Relaxed surfaces of ScBeCF (P63mc)

Miller indices refer to the conventional cell with roughly a = 3.2 Å, c = 9.3 Å. A slab's termination, or an adsorbate's site, needn't be the most stable one. Unless it was free, the lattice is the bulk crystal's, which may come from another functional.

A (0001) slab (4 Be, 4 C, 4 F and 4 Sc atoms), relaxed in r2SCAN with the first 8 atoms held:
16
Lattice="3.1846 0 0 -1.5923 2.7579 0 0 0 32.6172" pbc="T T F"
F 0 0 12.297
Sc 0 1.839 13.666
C 1.592 0.919 14.822
Be 0 0 15.474
F 0 0 17.143
Sc 1.592 0.919 18.513
C 0 1.839 19.669
Be 0 0 20.321
F 0 0 7.528
Sc 1.592 0.919 8.7
C 0 1.839 9.974
Be 0 0 10.597
F 0 0 22.014
Sc 0 1.839 23.337
C 1.592 0.919 24.596
Be 0 0 25.062

A (10-10) slab (8 Be, 8 C, 8 F and 8 Sc atoms), relaxed in r2SCAN:
32
Lattice="3.1846 0 0 0 9.6933 0 0 0 25.9318" pbc="T T F"
F 0 8.485 7.369
Be 0 6.964 7.873
Sc 1.592 0.003 8.446
C 1.592 6.242 8.386
Sc 0 4.961 9.177
C 0 1.124 9.321
F 1.592 3.528 10.11
Be 1.592 1.851 10.203
Be 1.592 6.718 10.221
F 1.592 8.428 10.262
C 0 6.044 11.088
Sc 0 0.06 11.198
Sc 1.592 4.885 11.992
C 1.592 1.224 12.095
Be 0 6.707 12.927
Be 0 1.86 13.005
F 0 3.529 12.963
F 0 8.376 12.969
C 1.592 6.071 13.836
Sc 1.592 0.038 13.94
Sc 0 4.907 14.734
C 0 1.197 14.844
Be 1.592 1.871 15.711
F 1.592 3.582 15.67
Be 1.592 6.698 15.728
F 1.592 8.374 15.822
C 0 5.971 16.611
Sc 0 0.114 16.755
C 1.592 1.396 17.546
Sc 1.592 4.85 17.486
Be 0 2.117 18.059
F 0 3.639 18.563

A (20-21) slab (16 Be, 16 C, 16 F and 16 Sc atoms), relaxed in r2SCAN with the first 28 atoms held:
64
Lattice="3.1846 0 0 1.5923 19.5819 0 0 0 26.7666" pbc="T T F"
F 1.592 12.735 11.125
C 1.592 0.582 11.253
Sc 3.185 9.163 11.546
Be 1.592 15.881 11.573
Sc 1.592 4.236 11.773
F 1.592 17.534 11.808
Be 3.185 1.097 12.255
C 3.185 15.106 12.391
F 3.185 2.75 12.49
C 1.592 10.179 12.619
Be 3.185 5.896 12.938
Sc 3.185 18.76 12.911
Sc 1.592 13.832 13.138
F 3.185 7.548 13.173
Be 3.185 10.694 13.621
C 1.592 5.121 13.756
F 3.185 12.347 13.856
C 3.185 0.193 13.984
Sc 1.592 8.775 14.276
Be 3.185 15.492 14.303
Sc 3.185 3.847 14.504
F 3.185 17.145 14.538
Be 1.592 0.709 14.986
C 1.592 14.718 15.122
F 1.592 2.362 15.221
C 3.185 9.79 15.349
Sc 1.592 18.372 15.641
Be 1.592 5.507 15.668
Sc 1.592 0.165 7.498
F 3.185 8.427 7.671
Be 3.185 6.846 7.948
C 1.592 6.046 8.349
C 3.185 0.971 8.55
Sc 1.592 9.564 8.844
F 3.185 17.968 8.776
Sc 3.185 4.697 8.977
Be 3.185 16.338 9.24
Be 1.592 1.519 9.629
F 1.592 3.14 9.742
C 1.592 15.628 9.682
C 3.185 10.529 9.877
Be 1.592 6.289 10.239
Sc 1.592 19.098 10.204
F 1.592 8 10.426
Sc 3.185 14.242 10.386
Be 1.592 11.085 10.899
C 3.185 5.511 11.014
Sc 3.185 13.456 15.862
F 1.592 7.138 15.954
Be 1.592 10.33 16.32
C 3.185 4.647 16.474
F 1.592 12.01 16.587
C 1.592 0.023 16.659
Be 1.592 15.226 17.001
F 1.592 16.77 16.987
Sc 3.185 8.429 17.09
Sc 1.592 3.412 17.198
Be 3.185 0.594 17.286
C 3.185 14.293 17.822
F 3.185 2.043 18.031
C 1.592 9.559 18.052
Sc 1.592 13.121 18.56
Be 3.185 10.232 18.658
F 3.185 11.659 19.351

A (10-11) slab (8 Be, 8 C, 8 F and 8 Sc atoms), relaxed in r2SCAN with the first 12 atoms held:
32
Lattice="3.1846 0 0 1.5923 10.078 0 0 0 25.5779" pbc="T T F"
Be 1.592 5.728 11.039
C 3.185 10.014 11.303
F 1.592 7.333 11.496
C 3.185 4.85 11.745
Sc 1.592 3.486 12.313
Be 3.185 0.311 12.366
F 3.185 1.917 12.823
Sc 3.185 8.399 12.755
Be 3.185 4.973 13.692
C 1.592 9.26 13.956
F 3.185 6.579 14.149
C 1.592 4.095 14.398
Sc 1.592 0.033 7.523
F 3.185 8.172 8.531
C 3.185 0.686 8.674
Be 3.185 6.516 8.779
C 1.592 5.745 9.126
Sc 3.185 4.295 9.637
Be 1.592 1.08 9.819
F 1.592 2.681 10.124
Sc 1.592 9.105 10.127
Sc 3.185 2.74 14.958
Be 3.185 9.668 14.964
F 1.592 1.229 15.432
Sc 1.592 7.617 15.625
Be 1.592 4.299 16.353
F 1.592 5.829 16.621
C 3.185 8.789 16.637
C 3.185 3.274 17.014
Be 1.592 9.322 17.338
Sc 1.592 2.004 17.584
F 3.185 0.521 18.274
